Relaxed structures: Pm-3m Ti3AlN(111) on R-3 MgTiO3(0001)

3 cells of Ti3AlN(111) on 4 of MgTiO3(0001), with [1-21] along [1-210]; the film is strained by +0.2% and +0.2% in the plane and −0.1% along its normal. The learned potential PET-MAD placed the film on the substrate, for up to three pairs of terminations. DFT then relaxed up to 6 Å on each side of the interface, with the rest of the substrate held and the rest of the film rigid, and the same atoms of each slab alone.

The interface (15 Al, 32 Mg, 15 N, 96 O and 77 Ti atoms), relaxed in r2SCAN+rVV10:
235
Lattice="10.0892 0 0 -5.0446 8.7375 0 0 0 43.2" pbc="T T F"
Mg 2.519 4.367 7.248
Mg 7.564 4.367 7.248
Mg -0.003 8.736 7.248
Mg 5.042 8.736 7.248
O 1.862 0.048 7.578
O 6.906 0.048 7.578
O 4.069 1.589 7.577
O 9.113 1.589 7.577
O 1.63 2.729 7.58
O 6.675 2.729 7.58
O -0.661 4.417 7.578
O 4.384 4.417 7.578
O 1.546 5.957 7.577
O 6.591 5.957 7.577
O -0.892 7.098 7.58
O 4.152 7.098 7.58
Ti -0.003 2.912 8.402
Ti 5.041 2.912 8.402
Ti -2.526 7.28 8.402
Ti 2.519 7.28 8.402
Ti 2.519 1.456 8.911
Ti 7.564 1.456 8.911
Ti -0.003 5.825 8.911
Ti 5.042 5.825 8.911
O 0.847 1.59 9.776
O 5.892 1.59 9.776
O -1.569 2.838 9.775
O 3.476 2.838 9.775
O 0.72 4.308 9.775
O 5.764 4.308 9.775
O -1.675 5.959 9.776
O 3.37 5.959 9.776
O -4.091 7.207 9.775
O 0.954 7.207 9.775
O -1.803 8.677 9.775
O 3.242 8.677 9.775
Mg 0 0.001 10.726
Mg 5.044 0.001 10.726
Mg -2.523 4.369 10.726
Mg 2.522 4.369 10.726
Mg 0 2.913 11.268
Mg 5.044 2.913 11.268
Mg -2.523 7.282 11.268
Mg 2.522 7.282 11.268
O 1.538 0.084 12.192
O 6.583 0.084 12.192
O 4.203 1.29 12.192
O 9.247 1.29 12.192
O 1.826 2.995 12.192
O 6.87 2.995 12.192
O -0.984 4.453 12.192
O 4.061 4.453 12.192
O 1.681 5.659 12.192
O 6.725 5.659 12.192
O -0.697 7.363 12.192
O 4.348 7.363 12.192
Ti 2.522 1.456 12.994
Ti 7.567 1.456 12.994
Ti 0 5.825 12.994
Ti 5.045 5.825 12.994
Ti 0 0 13.608
Ti 5.045 0 13.608
Ti -2.522 4.369 13.608
Ti 2.522 4.369 13.608
O 3.364 0.166 14.41
O 8.409 0.166 14.41
O 0.984 1.372 14.41
O 6.029 1.372 14.41
O 3.219 2.83 14.41
O 8.264 2.83 14.41
O 0.842 4.535 14.41
O 5.886 4.535 14.41
O -1.538 5.741 14.41
O 3.506 5.741 14.41
O 0.697 7.199 14.41
O 5.741 7.199 14.41
Mg 0 2.913 15.306
Mg 5.045 2.913 15.306
Mg -2.522 7.281 15.306
Mg 2.522 7.281 15.306
Mg 2.522 1.456 15.898
Mg 7.567 1.456 15.898
Mg 0 5.825 15.898
Mg 5.045 5.825 15.898
O -0.697 1.538 16.794
O 4.348 1.538 16.794
O 1.538 2.996 16.794
O 6.583 2.996 16.794
O -0.842 4.203 16.794
O 4.203 4.203 16.794
O -3.219 5.907 16.794
O 1.826 5.907 16.794
O -0.984 7.365 16.794
O 4.061 7.365 16.794
O -3.364 8.572 16.794
O 1.681 8.572 16.794
Ti 0 0 17.596
Ti 5.045 0 17.596
Ti -2.522 4.369 17.596
Ti 2.522 4.369 17.596
Ti 0 2.913 18.209
Ti 5.045 2.913 18.209
Ti -2.522 7.281 18.209
Ti 2.522 7.281 18.209
O 0.697 1.374 19.012
O 5.741 1.374 19.012
O -1.68 3.078 19.012
O 3.364 3.078 19.012
O 0.984 4.285 19.012
O 6.029 4.285 19.012
O -1.826 5.743 19.012
O 3.219 5.743 19.012
O -4.203 7.447 19.012
O 0.842 7.447 19.012
O -1.538 8.654 19.012
O 3.506 8.654 19.012
Mg 2.525 1.455 20.039
Mg -0.001 5.824 20.039
Mg 5.045 5.828 20.039
Mg 7.567 1.456 20.073
Mg 5.047 0.004 20.321
Mg 10.085 0 20.322
Mg -2.52 4.364 20.321
Mg 2.523 4.369 20.323
O 1.661 0.099 21.538
O 4.107 1.384 21.532
O -0.851 4.49 21.532
O 6.653 5.757 21.538
O -0.743 7.25 21.538
O 4.315 7.231 21.534
O 6.709 0.115 21.558
O 9.158 1.383 21.558
O 1.787 2.885 21.552
O 6.837 2.869 21.558
O 4.179 4.471 21.554
O 1.608 5.751 21.555
Ti -2.521 7.281 22.337
Ti -0.006 2.907 22.351
Ti 5.053 2.907 22.356
Ti 2.523 7.293 22.357
Mg 5.033 0.001 22.846
Mg -2.514 4.381 22.843
Mg 2.524 4.37 22.846
Mg -5.038 8.725 22.847
Ti 2.522 1.468 22.997
Ti 0.013 5.821 22.999
Ti 5.036 5.815 22.999
Ti 7.569 1.457 23.078
O 0.727 1.58 23.666
O 5.731 1.589 23.709
O -1.483 2.983 23.701
O 3.525 2.952 23.715
O 0.796 4.213 23.715
O 5.841 4.208 23.668
O 3.252 5.944 23.719
O -1.769 5.967 23.696
O -4.036 7.287 23.694
O 1.003 7.32 23.674
O 3.323 8.534 23.709
O -1.757 8.589 23.695
Al 0.83 1.448 25.59
Ti 8.37 2.842 25.64
Al 5.892 4.359 25.59
Al 0.842 7.287 25.593
Ti 3.228 0.057 25.654
Ti 8.393 0.08 25.654
Ti 5.973 1.463 25.659
Ti 3.232 2.829 25.653
Ti 0.837 4.519 25.655
Ti 3.507 5.742 25.658
Ti -1.565 5.907 25.659
Ti 5.902 7.144 25.653
N 4.214 1.438 26.801
N -0.86 4.362 26.8
N 4.212 7.295 26.801
Ti 0.044 2.892 27.945
Ti 5.03 2.959 27.943
Ti 2.485 7.242 27.942
Al 7.568 1.452 28.002
Al 2.522 4.364 27.971
Ti 7.548 4.385 27.997
Al -2.522 7.278 27.976
Ti -5.019 8.734 28.005
Ti -0.012 8.707 27.999
Ti 2.574 1.452 28.103
Ti -0.028 5.771 28.103
Ti 5.014 5.866 28.103
N 0.835 1.46 29.187
N 5.881 4.355 29.187
N 0.852 7.279 29.185
Ti 9.234 1.457 30.348
Ti 6.725 2.89 30.347
Ti 6.74 0.002 30.352
Al 4.215 1.452 30.379
Ti 1.657 2.924 30.371
Ti 4.201 4.336 30.37
Al -0.847 4.356 30.379
Ti -3.341 5.803 30.373
Ti 1.706 5.83 30.367
Ti -0.839 7.302 30.368
Al 4.201 7.287 30.379
Ti -3.386 8.723 30.372
N 7.569 1.453 31.554
N 2.524 4.366 31.554
N -2.52 7.278 31.554
Al 0.842 1.453 32.721
Ti 5.889 1.454 32.739
Ti 3.365 2.911 32.739
Ti 8.408 2.909 32.736
Ti 0.844 4.366 32.739
Al 5.887 4.365 32.721
Ti -1.68 5.823 32.739
Ti 3.364 5.822 32.736
Ti -4.2 7.279 32.739
Al 0.842 7.278 32.721
Ti -1.681 8.734 32.736
Ti 3.365 8.736 32.739
N 4.207 1.453 33.94
N -0.837 4.365 33.94
N 4.207 7.278 33.94
Al 7.567 1.449 35.066
Al 2.523 4.362 35.066
Al -2.522 7.274 35.066
Ti 5.035 0.004 35.17
Ti 2.532 1.446 35.164
Ti -0.01 2.917 35.17
Ti 5.032 2.895 35.175
Ti -2.512 4.358 35.164
Ti -0.012 5.808 35.175
Ti 5.035 5.829 35.17
Ti 2.532 7.271 35.164
Ti 5.032 8.72 35.175
N 0.841 1.452 36.034
N 5.885 4.364 36.034
N 0.841 7.277 36.034

The strained slab of Pm-3m Ti3AlN(111) alone (15 Al, 15 N and 45 Ti atoms), relaxed in r2SCAN+rVV10:
75
Lattice="10.0892 0 0 -5.0446 8.7375 0 0 0 24" pbc="T T F"
Al 0.841 1.442 6.696
Al 5.885 4.354 6.697
Al 0.84 7.267 6.696
Ti 5.88 1.441 6.934
Ti 3.365 2.893 6.932
Ti 8.41 2.905 6.937
Ti 0.834 4.356 6.932
Ti -1.679 5.806 6.934
Ti 3.366 5.816 6.939
Ti 5.879 7.268 6.932
Ti -1.679 8.729 6.939
Ti 3.368 8.719 6.934
N 4.204 1.443 8.039
N -0.84 4.355 8.039
N 4.204 7.267 8.039
Ti 2.523 1.444 9.226
Al 7.567 1.442 9.159
Ti 0.001 2.899 9.225
Ti 5.046 2.902 9.222
Al 2.523 4.355 9.16
Ti 7.569 4.354 9.227
Ti 0.003 5.813 9.223
Ti 5.047 5.814 9.227
Al -2.521 7.267 9.16
Ti 2.525 7.27 9.228
Ti 0 8.726 9.229
Ti 5.049 8.726 9.221
N 0.844 1.447 10.396
N 5.888 4.359 10.396
N 0.844 7.271 10.396
Al 4.208 1.448 11.585
Ti 9.249 1.443 11.572
Ti 1.686 2.905 11.578
Ti 6.728 2.898 11.572
Al -0.836 4.36 11.584
Ti 4.205 4.357 11.573
Ti -3.357 5.815 11.579
Ti 1.685 5.812 11.573
Ti -0.84 7.268 11.574
Al 4.209 7.273 11.585
Ti -3.359 8.724 11.572
Ti 1.686 8.729 11.58
N 7.574 1.451 12.762
N 2.529 4.364 12.762
N -2.515 7.276 12.762
Al 0.847 1.451 13.929
Ti 5.894 1.452 13.947
Ti -1.676 2.907 13.944
Ti 3.37 2.909 13.947
Ti 0.849 4.364 13.947
Al 5.891 4.363 13.929
Ti -1.675 5.821 13.947
Ti 3.369 5.82 13.944
Ti -4.195 7.277 13.947
Al 0.847 7.276 13.929
Ti -1.676 8.732 13.944
Ti 3.37 8.734 13.947
N 4.212 1.451 15.148
N -0.832 4.363 15.148
N 4.212 7.276 15.148
Al 7.572 1.447 16.274
Al 2.528 4.36 16.274
Al -2.517 7.272 16.274
Ti 5.04 0.003 16.378
Ti 2.538 1.444 16.372
Ti -0.005 2.915 16.378
Ti 5.037 2.893 16.383
Ti -2.507 4.356 16.372
Ti -0.007 5.806 16.383
Ti 5.04 5.827 16.378
Ti 2.538 7.269 16.372
Ti 5.037 8.718 16.383
N 0.846 1.45 17.242
N 5.89 4.362 17.242
N 0.846 7.275 17.242

The interface (15 Al, 32 Mg, 15 N, 96 O and 77 Ti atoms), relaxed in r2SCAN+rVV10:
235
Lattice="10.0892 0 0 -5.0446 8.7375 0 0 0 43.2" pbc="T T F"
Mg 2.519 4.367 7.119
Mg 7.564 4.367 7.119
Mg -0.003 8.736 7.119
Mg 5.042 8.736 7.119
O 1.862 0.048 7.449
O 6.906 0.048 7.449
O 4.069 1.589 7.448
O 9.113 1.589 7.448
O -0.661 4.417 7.449
O 4.384 4.417 7.449
O 1.546 5.957 7.448
O 6.591 5.957 7.448
O 1.63 2.729 7.451
O 6.675 2.729 7.451
O -0.892 7.098 7.451
O 4.152 7.098 7.451
Ti -0.003 2.912 8.273
Ti 5.041 2.912 8.273
Ti -2.526 7.28 8.273
Ti 2.519 7.28 8.273
Ti 2.519 1.456 8.782
Ti 7.564 1.456 8.782
Ti -0.003 5.825 8.782
Ti 5.042 5.825 8.782
O 0.847 1.59 9.646
O 5.892 1.59 9.646
O -1.569 2.838 9.646
O 3.476 2.838 9.646
O 0.72 4.308 9.645
O 5.764 4.308 9.645
O -1.675 5.959 9.646
O 3.37 5.959 9.646
O -4.091 7.207 9.646
O 0.954 7.207 9.646
O -1.803 8.677 9.645
O 3.242 8.677 9.645
Mg 0 0.001 10.597
Mg 5.044 0.001 10.597
Mg -2.523 4.369 10.597
Mg 2.522 4.369 10.597
Mg 0 2.913 11.139
Mg 5.044 2.913 11.139
Mg -2.523 7.282 11.139
Mg 2.522 7.282 11.139
O 1.538 0.084 12.063
O 6.583 0.084 12.063
O 4.203 1.29 12.063
O 9.247 1.29 12.063
O 1.826 2.995 12.063
O 6.87 2.995 12.063
O -0.984 4.453 12.063
O 4.061 4.453 12.063
O 1.681 5.659 12.063
O 6.725 5.659 12.063
O -0.697 7.363 12.063
O 4.348 7.363 12.063
Ti 2.522 1.456 12.865
Ti 7.567 1.456 12.865
Ti 0 5.825 12.865
Ti 5.045 5.825 12.865
Ti 0 0 13.479
Ti 5.045 0 13.479
Ti -2.522 4.369 13.479
Ti 2.522 4.369 13.479
O 3.364 0.166 14.281
O 8.409 0.166 14.281
O 0.984 1.372 14.281
O 6.029 1.372 14.281
O 3.219 2.83 14.281
O 8.264 2.83 14.281
O 0.842 4.535 14.281
O 5.886 4.535 14.281
O -1.538 5.741 14.281
O 3.506 5.741 14.281
O 0.697 7.199 14.281
O 5.741 7.199 14.281
Mg 0 2.913 15.177
Mg 5.045 2.913 15.177
Mg -2.522 7.281 15.177
Mg 2.522 7.281 15.177
Mg 2.522 1.456 15.768
Mg 7.567 1.456 15.768
Mg 0 5.825 15.768
Mg 5.045 5.825 15.768
O -0.697 1.538 16.664
O 4.348 1.538 16.664
O 1.538 2.996 16.664
O 6.583 2.996 16.664
O -0.842 4.203 16.664
O 4.203 4.203 16.664
O -3.219 5.907 16.664
O 1.826 5.907 16.664
O -0.984 7.365 16.664
O 4.061 7.365 16.664
O -3.364 8.572 16.664
O 1.681 8.572 16.664
Ti 0 0 17.466
Ti 5.045 0 17.466
Ti -2.522 4.369 17.466
Ti 2.522 4.369 17.466
Ti 0 2.913 18.08
Ti 5.045 2.913 18.08
Ti -2.522 7.281 18.08
Ti 2.522 7.281 18.08
O 0.697 1.374 18.882
O 5.741 1.374 18.882
O -1.68 3.078 18.882
O 3.364 3.078 18.882
O 0.984 4.285 18.882
O 6.029 4.285 18.882
O -1.826 5.743 18.882
O 3.219 5.743 18.882
O -4.203 7.447 18.882
O 0.842 7.447 18.882
O -1.538 8.654 18.882
O 3.506 8.654 18.882
Mg 2.522 1.456 19.741
Mg 7.573 1.453 19.81
Mg 0 5.831 19.809
Mg 5.039 5.821 19.81
Mg -2.522 4.368 20.243
Mg 10.06 0.018 20.389
Mg 2.553 4.383 20.39
Mg -0.002 8.702 20.39
O 1.843 0.047 21.215
O 4.082 1.571 21.216
O 1.642 2.747 21.217
O 6.877 0.099 21.258
O 9.095 1.588 21.321
O 4.396 4.435 21.321
O 1.519 5.904 21.258
O -0.878 7.08 21.321
O 4.216 7.099 21.258
O 6.785 2.923 21.448
O -0.88 4.412 21.449
O 6.708 5.767 21.448
Ti 4.983 2.845 22.186
Ti 0.088 2.89 22.188
Ti 2.524 7.281 22.158
Ti -2.549 7.368 22.185
Ti 2.523 1.455 22.624
Ti 7.546 1.41 22.691
Ti 0.052 5.827 22.691
Ti 5.016 5.863 22.692
Mg 7.567 4.366 22.862
O 5.852 1.533 23.386
O 0.868 1.584 23.39
O 3.463 2.823 23.388
O 0.792 4.299 23.387
O 3.365 5.972 23.415
O 0.969 7.204 23.419
O -4.119 7.27 23.386
O -1.808 8.693 23.389
O 3.234 8.663 23.415
O 8.399 2.812 23.75
O 5.805 4.426 23.751
O -1.591 5.862 23.751
Mg 10.065 0.039 24.209
Mg 2.571 4.366 24.21
Mg -0.025 8.696 24.207
N -0.73 1.28 25.785
Ti 8.404 2.894 25.765
N 3.999 4.363 25.784
Ti 5.875 4.365 25.767
Ti -1.667 5.835 25.757
N -0.749 7.452 25.787
Al 5.872 1.424 26.619
Al 0.881 4.37 26.622
Al -4.223 7.314 26.622
Ti 8.3 0.034 26.759
Ti 0.875 1.573 26.757
Ti 3.447 2.832 26.762
Ti 3.456 5.909 26.752
Ti 0.877 7.172 26.752
Ti -1.785 8.718 26.761
N 7.566 4.364 27.174
N 2.524 1.455 27.931
N 2.523 7.279 27.924
Ti 6.768 2.979 28.709
Ti -0.923 4.366 28.703
Ti 6.767 5.75 28.702
Al 9.242 1.457 29.026
Al 4.213 4.36 29.025
Al -0.845 7.27 29.02
Ti 6.697 0.007 29.067
Ti 4.233 1.438 29.069
Ti 1.672 2.937 29.067
Ti 1.686 5.784 29.059
Ti 4.228 7.285 29.069
Ti -3.397 8.714 29.059
N 5.944 1.551 30.146
N 0.722 4.365 30.147
N 5.941 7.173 30.146
Al 2.518 1.445 31.354
Ti 7.564 1.445 31.353
Ti -0.003 2.902 31.352
Ti 5.043 2.902 31.358
Ti 2.52 4.357 31.353
Al 7.563 4.357 31.354
Ti -0.001 5.814 31.358
Ti 5.041 5.815 31.352
Ti -2.525 7.27 31.353
Al 2.518 7.27 31.354
Ti -0.003 8.727 31.352
Ti 5.044 8.727 31.358
N 9.245 1.448 32.532
N 4.2 4.361 32.532
N -0.844 7.273 32.532
Ti 0.838 1.447 33.699
Al 5.882 1.45 33.71
Ti 3.36 2.905 33.7
Ti 8.405 2.907 33.699
Al 0.837 4.363 33.71
Ti 5.883 4.36 33.699
Ti -1.685 5.818 33.7
Ti 3.36 5.82 33.699
Ti 0.838 7.272 33.699
Al 5.882 7.275 33.71
Ti -1.685 8.732 33.699
Ti 3.36 8.73 33.7
N 2.518 1.451 34.87
N 7.562 4.364 34.87
N 2.518 7.276 34.87
Ti 6.715 0.001 36.001
Ti 4.205 1.448 36.006
Ti 1.671 2.913 36.001
Ti 6.714 2.903 36.001
Ti -0.839 4.36 36.006
Ti 1.669 5.816 36.001
Ti 6.716 5.826 36.001
Ti 4.205 7.273 36.006
Ti -3.375 8.728 36.001
Al 9.244 1.451 36.177
Al 4.2 4.364 36.177
Al -0.845 7.276 36.177

The strained slab of Pm-3m Ti3AlN(111) alone (15 Al, 15 N and 45 Ti atoms), relaxed in r2SCAN+rVV10:
75
Lattice="10.0892 0 0 -5.0446 8.7375 0 0 0 24" pbc="T T F"
N -0.837 1.459 6.809
N 4.207 4.371 6.809
N -0.837 7.284 6.809
Ti 3.35 0.033 7.613
Ti 0.879 1.459 7.613
Ti -1.694 2.945 7.613
Ti 3.35 2.886 7.618
Ti 5.923 4.372 7.613
Ti -1.695 5.799 7.618
Ti 3.35 5.858 7.613
Ti 0.879 7.284 7.613
Ti 3.35 8.711 7.618
Al 5.888 1.456 7.726
Al 0.843 4.369 7.726
Al -4.201 7.281 7.726
N 2.524 1.456 8.834
N -2.52 4.369 8.834
N 2.525 7.281 8.834
Al 9.249 1.453 10.022
Al 4.205 4.365 10.022
Al -0.84 7.278 10.022
Ti 1.686 0.001 10.055
Ti 4.2 1.453 10.058
Ti 1.684 2.906 10.058
Ti 6.73 2.914 10.055
Ti -0.844 4.366 10.058
Ti 1.686 5.826 10.055
Ti 6.729 5.818 10.058
Ti 4.2 7.278 10.058
Ti 1.684 8.731 10.058
N 5.886 1.453 11.234
N 0.841 4.366 11.234
N 5.886 7.279 11.234
Al 2.519 1.448 12.417
Ti 7.566 1.448 12.416
Ti -0.002 2.905 12.415
Ti 5.045 2.904 12.421
Ti 2.521 4.36 12.416
Al 7.564 4.36 12.417
Ti 0 5.817 12.421
Ti 5.043 5.818 12.415
Ti -2.524 7.273 12.416
Al 2.519 7.273 12.417
Ti -0.002 8.73 12.415
Ti 5.045 8.729 12.421
N 9.246 1.451 13.595
N 4.202 4.363 13.595
N -0.843 7.276 13.595
Ti 0.839 1.45 14.762
Al 5.883 1.453 14.773
Ti 3.361 2.908 14.763
Ti 8.406 2.91 14.761
Al 0.838 4.366 14.773
Ti 5.884 4.363 14.762
Ti -1.683 5.821 14.763
Ti 3.361 5.822 14.761
Ti 0.839 7.275 14.762
Al 5.883 7.278 14.773
Ti -1.683 8.735 14.761
Ti 3.361 8.733 14.763
N 2.519 1.454 15.933
N 7.564 4.367 15.933
N 2.519 7.279 15.933
Ti 6.717 0.004 17.064
Ti 4.207 1.45 17.069
Ti 1.672 2.916 17.064
Ti 6.715 2.906 17.064
Ti -0.838 4.363 17.069
Ti 1.671 5.819 17.064
Ti 6.717 5.829 17.064
Ti 4.207 7.275 17.069
Ti -3.374 8.731 17.064
Al 9.246 1.454 17.24
Al 4.201 4.367 17.24
Al -0.844 7.279 17.24
